Relaxed structures from a DFT study of these cases:
- Pt in place of one Nb atom 0.7 Å below the Si-terminated NbSi2(10-12) surface
- Pt in place of one Nb atom 1.2 Å below the Si-terminated NbSi2(10-12) surface
- Pt in place of one Nb atom 3.3 Å below the Si-terminated NbSi2(10-12) surface
- Pt in place of one Nb atom 4.1 Å below the Si-terminated NbSi2(10-12) surface

They can include metastable forms, forms that only their symmetry keeps from distorting, and reference structures, such as a clean host or a free molecule. Many lattices were held, and may come from another functional. Learned potentials proposed many of the starting structures, and made any amorphous part.

A slab (23 Nb, 1 Pt and 52 Si atoms), relaxed in rev-vdW-DF2 with the first 24 atoms held:
76
Lattice="9.6135 0 0 0 10.6258 0 0 0 23.9" pbc="T T F"
Si 1.15 6.619 5.537
Si 5.957 6.619 5.537
Si 3.553 10.208 5.5
Si 8.36 10.208 5.5
Si 2.403 2.51 5.987
Si 7.21 2.51 5.987
Si 3.657 5.579 6.362
Si 8.464 5.579 6.362
Nb 1.202 9.098 6.381
Nb 6.008 9.098 6.381
Nb 0 1.47 6.812
Nb 4.807 1.47 6.812
Nb 1.202 4.468 7.243
Nb 6.008 4.468 7.243
Si 3.657 7.987 7.262
Si 8.464 7.987 7.262
Si 2.403 0.43 7.637
Si 7.21 0.43 7.637
Si 3.553 3.358 8.124
Si 8.36 3.358 8.124
Si 1.15 6.947 8.087
Si 5.957 6.947 8.087
Si 0 9.874 8.573
Si 4.807 9.874 8.573
Si 1.256 2.305 8.924
Si 6.061 2.3 8.932
Nb 3.595 5.832 8.995
Nb 8.407 5.835 8.982
Nb 2.391 8.82 9.417
Nb 7.204 8.823 9.422
Nb 3.599 1.197 9.83
Nb 8.408 1.193 9.841
Si 1.238 4.707 9.816
Si 6.055 4.713 9.817
Si 0.007 7.815 10.248
Si 4.803 7.802 10.2
Si 1.143 0.083 10.682
Si 5.948 0.098 10.726
Si 3.553 3.681 10.686
Si 8.347 3.685 10.683
Si 7.194 6.617 11.148
Si 2.362 6.633 11.167
Nb 1.183 2.577 11.547
Si 3.65 9.706 11.548
Nb 5.984 2.583 11.56
Si 8.458 9.695 11.573
Nb 4.818 5.606 11.928
Nb 0 5.589 11.957
Si 3.65 1.446 12.434
Si 8.418 1.489 12.449
Nb 5.983 8.557 12.4
Nb 1.197 8.579 12.513
Si 2.354 4.551 12.754
Si 7.18 4.568 12.799
Si 1.076 0.492 13.146
Si 3.626 7.546 13.116
Si 8.349 7.474 13.259
Si 5.984 0.383 13.374
Si 4.77 3.254 13.789
Si 9.601 3.354 13.766
Nb 3.601 9.926 14.146
Nb 8.362 9.919 14.179
Si 0.966 6.401 14.259
Si 6.036 6.516 14.287
Nb 7.162 2.403 14.534
Nb 2.374 2.221 14.578
Pt 3.616 5.219 14.695
Nb 8.368 5.268 14.971
Si 5.899 8.882 15.059
Si 1.186 9.842 15.176
Si 2.669 7.619 15.336
Si 4.869 1.331 15.364
Si 9.536 1.407 15.368
Si 1.219 4.261 15.701
Si 5.89 4.475 15.688
Si 8.242 7.762 15.68

A slab (23 Nb, 1 Pt and 52 Si atoms), relaxed in rev-vdW-DF2 with the first 24 atoms held:
76
Lattice="9.6135 0 0 0 10.6258 0 0 0 23.9" pbc="T T F"
Si 1.15 6.619 5.537
Si 5.957 6.619 5.537
Si 3.553 10.208 5.5
Si 8.36 10.208 5.5
Si 2.403 2.51 5.987
Si 7.21 2.51 5.987
Si 3.657 5.579 6.362
Si 8.464 5.579 6.362
Nb 1.202 9.098 6.381
Nb 6.008 9.098 6.381
Nb 0 1.47 6.812
Nb 4.807 1.47 6.812
Nb 1.202 4.468 7.243
Nb 6.008 4.468 7.243
Si 3.657 7.987 7.262
Si 8.464 7.987 7.262
Si 2.403 0.43 7.637
Si 7.21 0.43 7.637
Si 3.553 3.358 8.124
Si 8.36 3.358 8.124
Si 1.15 6.947 8.087
Si 5.957 6.947 8.087
Si 0 9.874 8.573
Si 4.807 9.874 8.573
Si 1.254 2.302 8.925
Si 6.064 2.305 8.922
Nb 3.604 5.835 8.986
Nb 8.403 5.837 8.979
Nb 2.392 8.826 9.414
Nb 7.202 8.821 9.423
Nb 3.599 1.192 9.836
Nb 8.406 1.197 9.836
Si 1.24 4.711 9.818
Si 6.062 4.719 9.818
Si 4.816 7.808 10.248
Si 9.604 7.81 10.227
Si 1.127 0.086 10.715
Si 5.951 0.081 10.707
Si 3.564 3.684 10.678
Si 8.368 3.688 10.671
Si 2.356 6.618 11.137
Si 7.181 6.649 11.154
Nb 1.196 2.573 11.541
Nb 6.007 2.58 11.543
Si 3.641 9.696 11.562
Si 8.446 9.695 11.58
Nb 4.814 5.61 11.922
Nb 9.608 5.6 11.962
Si 3.648 1.469 12.433
Si 8.473 1.482 12.445
Nb 1.184 8.563 12.444
Nb 5.939 8.568 12.543
Si 2.352 4.542 12.73
Si 7.215 4.525 12.783
Si 5.962 0.49 13.222
Si 3.477 7.481 13.215
Si 1.165 0.424 13.298
Si 8.319 7.473 13.319
Si 0.008 3.329 13.81
Si 4.811 3.305 13.761
Nb 3.559 9.934 14.141
Si 6.153 6.413 14.161
Si 1.137 6.484 14.226
Nb 8.398 9.956 14.163
Nb 2.412 2.345 14.533
Nb 7.183 2.367 14.522
Pt 3.605 5.281 14.671
Nb 8.432 5.293 14.938
Si 1.216 9.142 15.132
Si 6.016 9.669 15.227
Si 0.138 1.251 15.357
Si 4.832 1.336 15.372
Si 4.53 7.724 15.414
Si 1.283 4.399 15.676
Si 5.955 4.423 15.669
Si 8.936 7.745 15.695

A slab (23 Nb, 1 Pt and 52 Si atoms), relaxed in rev-vdW-DF2 with the first 24 atoms held:
76
Lattice="9.6135 0 0 0 10.6258 0 0 0 23.9" pbc="T T F"
Si 1.15 6.619 5.537
Si 5.957 6.619 5.537
Si 3.553 10.208 5.5
Si 8.36 10.208 5.5
Si 2.403 2.51 5.987
Si 7.21 2.51 5.987
Si 3.657 5.579 6.362
Si 8.464 5.579 6.362
Nb 1.202 9.098 6.381
Nb 6.008 9.098 6.381
Nb 0 1.47 6.812
Nb 4.807 1.47 6.812
Nb 1.202 4.468 7.243
Nb 6.008 4.468 7.243
Si 3.657 7.987 7.262
Si 8.464 7.987 7.262
Si 2.403 0.43 7.637
Si 7.21 0.43 7.637
Si 3.553 3.358 8.124
Si 8.36 3.358 8.124
Si 1.15 6.947 8.087
Si 5.957 6.947 8.087
Si 0 9.874 8.573
Si 4.807 9.874 8.573
Si 1.25 2.304 8.913
Si 6.059 2.304 8.937
Nb 3.596 5.832 8.973
Nb 8.397 5.836 8.979
Nb 2.396 8.822 9.42
Nb 7.199 8.824 9.416
Nb 3.592 1.19 9.85
Nb 8.414 1.203 9.84
Si 1.234 4.721 9.814
Si 6.046 4.722 9.823
Si 4.807 7.793 10.228
Si 9.607 7.803 10.219
Si 1.148 0.09 10.716
Si 5.944 0.092 10.708
Si 3.549 3.673 10.698
Si 8.341 3.694 10.681
Si 2.391 6.623 11.147
Si 7.181 6.619 11.153
Nb 1.159 2.59 11.477
Nb 5.979 2.589 11.575
Si 3.656 9.656 11.585
Si 8.472 9.682 11.575
Nb 0.004 5.595 11.958
Nb 4.81 5.584 11.972
Si 8.472 1.476 12.437
Nb 1.19 8.559 12.41
Nb 6.007 8.572 12.424
Si 3.712 1.422 12.46
Si 2.398 4.596 12.754
Si 7.191 4.554 12.817
Si 1.169 0.372 13.286
Si 6.011 0.417 13.258
Si 3.544 7.454 13.314
Si 8.343 7.47 13.274
Si 9.585 3.393 13.696
Si 4.809 3.296 13.835
Pt 2.275 2.386 14.244
Nb 3.631 9.941 14.188
Nb 8.415 9.954 14.177
Si 1.206 6.457 14.26
Si 6.016 6.453 14.285
Nb 7.244 2.335 14.533
Nb 3.623 5.284 14.942
Nb 8.462 5.289 14.942
Si 1.258 8.994 15.045
Si 6.041 9.023 15.075
Si 0.11 1.402 15.291
Si 5.248 0.94 15.478
Si 1.256 4.413 15.723
Si 6.015 4.406 15.723
Si 4.105 7.686 15.698
Si 8.764 7.733 15.661

A slab (23 Nb, 1 Pt and 52 Si atoms), relaxed in rev-vdW-DF2 with the first 24 atoms held:
76
Lattice="9.6135 0 0 0 10.6258 0 0 0 23.9" pbc="T T F"
Si 1.15 6.619 5.537
Si 5.957 6.619 5.537
Si 3.553 10.208 5.5
Si 8.36 10.208 5.5
Si 2.403 2.51 5.987
Si 7.21 2.51 5.987
Si 3.657 5.579 6.362
Si 8.464 5.579 6.362
Nb 1.202 9.098 6.381
Nb 6.008 9.098 6.381
Nb 0 1.47 6.812
Nb 4.807 1.47 6.812
Nb 1.202 4.468 7.243
Nb 6.008 4.468 7.243
Si 3.657 7.987 7.262
Si 8.464 7.987 7.262
Si 2.403 0.43 7.637
Si 7.21 0.43 7.637
Si 3.553 3.358 8.124
Si 8.36 3.358 8.124
Si 1.15 6.947 8.087
Si 5.957 6.947 8.087
Si 0 9.874 8.573
Si 4.807 9.874 8.573
Si 1.254 2.311 8.929
Si 6.063 2.303 8.933
Nb 3.578 5.834 8.987
Nb 8.397 5.822 8.975
Nb 2.384 8.839 9.383
Nb 7.206 8.814 9.428
Nb 3.602 1.199 9.835
Nb 8.408 1.194 9.846
Si 1.227 4.7 9.827
Si 6.04 4.71 9.83
Si 4.779 7.802 10.217
Si 9.606 7.795 10.164
Si 1.164 0.138 10.665
Si 5.948 0.11 10.716
Si 3.544 3.69 10.689
Si 8.35 3.695 10.697
Si 2.341 6.596 11.166
Si 7.191 6.604 11.155
Si 3.715 9.729 11.529
Si 8.391 9.709 11.55
Nb 1.2 2.564 11.572
Nb 6.001 2.588 11.552
Nb 4.767 5.622 11.968
Nb 9.605 5.58 11.999
Pt 1.165 8.646 12.215
Si 3.659 1.491 12.437
Nb 5.98 8.563 12.407
Si 8.474 1.463 12.45
Si 7.173 4.537 12.817
Si 2.383 4.55 12.808
Si 6.001 0.385 13.329
Si 3.565 7.448 13.324
Si 8.205 7.382 13.335
Si 1.155 0.384 13.413
Si 4.8 3.32 13.81
Si 9.602 3.347 13.788
Nb 3.581 9.906 14.128
Nb 8.414 9.892 14.123
Si 5.966 6.488 14.323
Si 1.155 6.357 14.426
Nb 2.396 2.339 14.525
Nb 7.209 2.317 14.525
Si 1.252 8.826 14.798
Nb 3.586 5.293 14.94
Nb 8.394 5.282 14.969
Si 6.009 8.961 15.066
Si 4.849 1.267 15.297
Si 0.022 1.408 15.336
Si 5.964 4.388 15.688
Si 3.969 7.744 15.727
Si 8.773 7.748 15.674
Si 1.142 4.301 15.761

A slab (23 Nb, 1 Pt and 52 Si atoms), relaxed in rev-vdW-DF2 with the first 24 atoms held:
76
Lattice="9.6135 0 0 0 10.6258 0 0 0 23.9" pbc="T T F"
Si 1.15 6.619 5.537
Si 5.957 6.619 5.537
Si 3.553 10.208 5.5
Si 8.36 10.208 5.5
Si 2.403 2.51 5.987
Si 7.21 2.51 5.987
Si 3.657 5.579 6.362
Si 8.464 5.579 6.362
Nb 1.202 9.098 6.381
Nb 6.008 9.098 6.381
Nb 0 1.47 6.812
Nb 4.807 1.47 6.812
Nb 1.202 4.468 7.243
Nb 6.008 4.468 7.243
Si 3.657 7.987 7.262
Si 8.464 7.987 7.262
Si 2.403 0.43 7.637
Si 7.21 0.43 7.637
Si 3.553 3.358 8.124
Si 8.36 3.358 8.124
Si 1.15 6.947 8.087
Si 5.957 6.947 8.087
Si 0 9.874 8.573
Si 4.807 9.874 8.573
Si 1.294 2.303 8.884
Si 6.058 2.298 8.927
Nb 3.591 5.825 8.981
Nb 8.395 5.836 8.976
Nb 2.387 8.831 9.41
Nb 7.198 8.829 9.415
Nb 3.602 1.21 9.835
Si 6.045 4.726 9.82
Si 1.227 4.799 9.795
Nb 8.406 1.208 9.851
Si 4.792 7.808 10.208
Si 9.603 7.808 10.208
Si 1.129 0.109 10.736
Si 5.956 0.104 10.716
Si 3.604 3.683 10.667
Si 8.29 3.734 10.659
Si 2.39 6.629 11.145
Si 7.181 6.629 11.149
Pt 1.17 2.651 11.488
Nb 6.014 2.59 11.556
Si 3.644 9.692 11.56
Si 8.463 9.684 11.555
Nb 0.008 5.625 11.952
Nb 4.787 5.585 11.971
Si 8.398 1.45 12.425
Nb 1.179 8.589 12.389
Nb 5.985 8.568 12.397
Si 3.778 1.421 12.486
Si 2.371 4.592 12.787
Si 7.205 4.568 12.792
Si 3.528 7.458 13.272
Si 8.328 7.454 13.271
Si 6.003 0.381 13.367
Si 1.222 0.272 13.521
Si 0.021 3.352 13.784
Si 4.815 3.359 13.782
Nb 8.403 9.926 14.122
Nb 3.618 9.91 14.154
Si 1.193 6.48 14.279
Si 5.995 6.483 14.29
Nb 2.407 2.348 14.479
Nb 7.24 2.373 14.483
Nb 3.609 5.3 14.936
Nb 8.427 5.309 14.925
Si 6.041 8.93 15.036
Si 1.254 8.883 15.071
Si 0.031 1.397 15.293
Si 4.856 1.378 15.316
Si 1.181 4.394 15.667
Si 6.003 4.408 15.687
Si 3.918 7.725 15.668
Si 8.715 7.751 15.669
